Relaxed structures: PtSbAs

One point defect at a time was put into PtSbAs: Sb-on-As antisite; Pt-on-As antisite; As-on-Pt antisite. The perfect cell has 48 atoms. Its lattice was held, and the atoms relaxed.

A neutral Sb-on-As antisite in PtSbAs (P213), 48-atom cell, relaxed in r2SCAN:
{"group": "R3", "cell": {"a": 17.708, "c": 10.844}, "sites": [["As", "9b", 0.002, 0.6261, 0.1264], ["As", "9b", 0.003, 0.1266, 0.1259], ["As", "9b", 0.0404, 0.2103, 0.4599], ["As", "9b", 0.1668, 0.3337, 0.9547], ["As", "9b", 0.1689, 0.4594, 0.4601], ["Pt", "3a", 0, 0, 0.0083], ["Pt", "9b", 0.0034, 0.247, 0.9972], ["Pt", "9b", 0.0035, 0.7475, 0.9976], ["Pt", "9b", 0.0798, 0.1685, 0.6651], ["Pt", "9b", 0.1667, 0.3336, 0.3422], ["Pt", "9b", 0.1701, 0.0807, 0.3297], ["Sb", "3a", 0, 0, 0.3693], ["Sb", "3a", 0, 0, 0.6218], ["Sb", "9b", 0.0431, 0.3366, 0.2069], ["Sb", "9b", 0.0436, 0.8367, 0.2069], ["Sb", "9b", 0.1272, 0.1241, 0.8737], ["Sb", "9b", 0.1621, 0.7061, 0.2062], ["Sb", "9b", 0.1679, 0.8318, 0.7145]]}

A neutral Sb-on-As antisite in PtSbAs (P213), 48-atom cell, relaxed in PBEsol:
{"group": "R3", "cell": {"a": 17.604, "c": 10.78}, "sites": [["As", "9b", 0.0015, 0.6258, 0.1261], ["As", "9b", 0.0025, 0.1263, 0.1258], ["As", "9b", 0.0406, 0.2101, 0.4596], ["As", "9b", 0.1668, 0.8332, 0.9555], ["As", "9b", 0.1685, 0.4592, 0.4598], ["Pt", "3a", 0, 0, 0.0095], ["Pt", "9b", 0.0039, 0.2467, 0.9968], ["Pt", "9b", 0.0039, 0.7471, 0.9971], ["Pt", "9b", 0.0793, 0.1686, 0.6647], ["Pt", "9b", 0.1667, 0.3336, 0.3434], ["Pt", "9b", 0.1705, 0.0803, 0.3295], ["Sb", "3a", 0, 0, 0.3677], ["Sb", "3a", 0, 0, 0.622], ["Sb", "9b", 0.0427, 0.3357, 0.2073], ["Sb", "9b", 0.0432, 0.8358, 0.2074], ["Sb", "9b", 0.1267, 0.1245, 0.8739], ["Sb", "9b", 0.1628, 0.7064, 0.2066], ["Sb", "9b", 0.1681, 0.8316, 0.7133]]}

A neutral Pt-on-As antisite in PtSbAs (P213), 48-atom cell, relaxed in r2SCAN:
{"group": "R3", "cell": {"a": 17.708, "c": 10.844}, "sites": [["As", "9b", 0.0028, 0.1253, 0.1271], ["As", "9b", 0.0032, 0.6266, 0.1257], ["As", "9b", 0.0414, 0.212, 0.4591], ["As", "9b", 0.1662, 0.8328, 0.9541], ["As", "9b", 0.1683, 0.4591, 0.4595], ["Pt", "3a", 0, 0, 0.0076], ["Pt", "3a", 0, 0, 0.6279], ["Pt", "9b", 0.0034, 0.7475, 0.9959], ["Pt", "9b", 0.004, 0.2469, 0.9973], ["Pt", "9b", 0.0795, 0.1708, 0.6623], ["Pt", "9b", 0.1669, 0.3338, 0.3418], ["Pt", "9b", 0.1693, 0.0801, 0.3314], ["Sb", "3a", 0, 0, 0.3931], ["Sb", "9b", 0.0428, 0.3361, 0.2066], ["Sb", "9b", 0.0432, 0.8366, 0.2064], ["Sb", "9b", 0.1256, 0.1228, 0.8692], ["Sb", "9b", 0.1642, 0.7063, 0.2072], ["Sb", "9b", 0.1684, 0.3373, 0.7136]]}

A neutral Pt-on-As antisite in PtSbAs (P213), 48-atom cell, relaxed in PBEsol:
{"group": "R3", "cell": {"a": 17.604, "c": 10.78}, "sites": [["As", "9b", 0.0024, 0.125, 0.127], ["As", "9b", 0.0028, 0.6264, 0.1254], ["As", "9b", 0.0416, 0.2118, 0.4584], ["As", "9b", 0.1663, 0.8326, 0.9546], ["As", "9b", 0.1679, 0.4588, 0.4593], ["Pt", "3a", 0, 0, 0.0088], ["Pt", "3a", 0, 0, 0.6332], ["Pt", "9b", 0.0039, 0.7472, 0.9951], ["Pt", "9b", 0.0045, 0.2466, 0.9968], ["Pt", "9b", 0.0786, 0.1708, 0.6618], ["Pt", "9b", 0.1669, 0.833, 0.3427], ["Pt", "9b", 0.1695, 0.0796, 0.3308], ["Sb", "3a", 0, 0, 0.3955], ["Sb", "9b", 0.0424, 0.3353, 0.2068], ["Sb", "9b", 0.0427, 0.8358, 0.2066], ["Sb", "9b", 0.1248, 0.123, 0.8691], ["Sb", "9b", 0.1652, 0.7065, 0.2076], ["Sb", "9b", 0.1686, 0.3376, 0.7122]]}

A neutral As-on-Pt antisite in PtSbAs (P213), 48-atom cell, relaxed in r2SCAN:
{"group": "R3", "cell": {"a": 17.708, "c": 10.844}, "sites": [["As", "3a", 0, 0, 0.0118], ["As", "3a", 0, 0, 0.6208], ["As", "9b", 0.0013, 0.1321, 0.1305], ["As", "9b", 0.0034, 0.6262, 0.1268], ["As", "9b", 0.0405, 0.2098, 0.4593], ["As", "9b", 0.1668, 0.8331, 0.954], ["As", "9b", 0.17, 0.4601, 0.4599], ["Pt", "9b", 0.0001, 0.5003, 0.0089], ["Pt", "9b", 0.0025, 0.7452, 0.9973], ["Pt", "9b", 0.0035, 0.2491, 0.9964], ["Pt", "9b", 0.0777, 0.164, 0.6621], ["Pt", "9b", 0.1703, 0.0803, 0.3318], ["Sb", "3a", 0, 0, 0.3798], ["Sb", "9b", 0.0005, 0.5001, 0.3794], ["Sb", "9b", 0.0432, 0.8368, 0.2061], ["Sb", "9b", 0.0446, 0.3374, 0.2063], ["Sb", "9b", 0.131, 0.1292, 0.8701], ["Sb", "9b", 0.1633, 0.7068, 0.2071]]}

A neutral As-on-Pt antisite in PtSbAs (P213), 48-atom cell, relaxed in PBEsol:
{"group": "R3", "cell": {"a": 17.604, "c": 10.78}, "sites": [["As", "3a", 0, 0, 0.0143], ["As", "3a", 0, 0, 0.6215], ["As", "9b", 0.0007, 0.1319, 0.1299], ["As", "9b", 0.003, 0.6259, 0.1266], ["As", "9b", 0.0408, 0.2096, 0.459], ["As", "9b", 0.1668, 0.833, 0.9545], ["As", "9b", 0.1698, 0.46, 0.4597], ["Pt", "9b", 0.0001, 0.5003, 0.0102], ["Pt", "9b", 0.003, 0.7447, 0.997], ["Pt", "9b", 0.0039, 0.2488, 0.9954], ["Pt", "9b", 0.0767, 0.1635, 0.6617], ["Pt", "9b", 0.1707, 0.0799, 0.3315], ["Sb", "3a", 0, 0, 0.3785], ["Sb", "9b", 0.0005, 0.5001, 0.3779], ["Sb", "9b", 0.0427, 0.836, 0.2064], ["Sb", "9b", 0.0443, 0.3365, 0.2064], ["Sb", "9b", 0.1302, 0.1297, 0.8711], ["Sb", "9b", 0.1642, 0.7072, 0.2078]]}
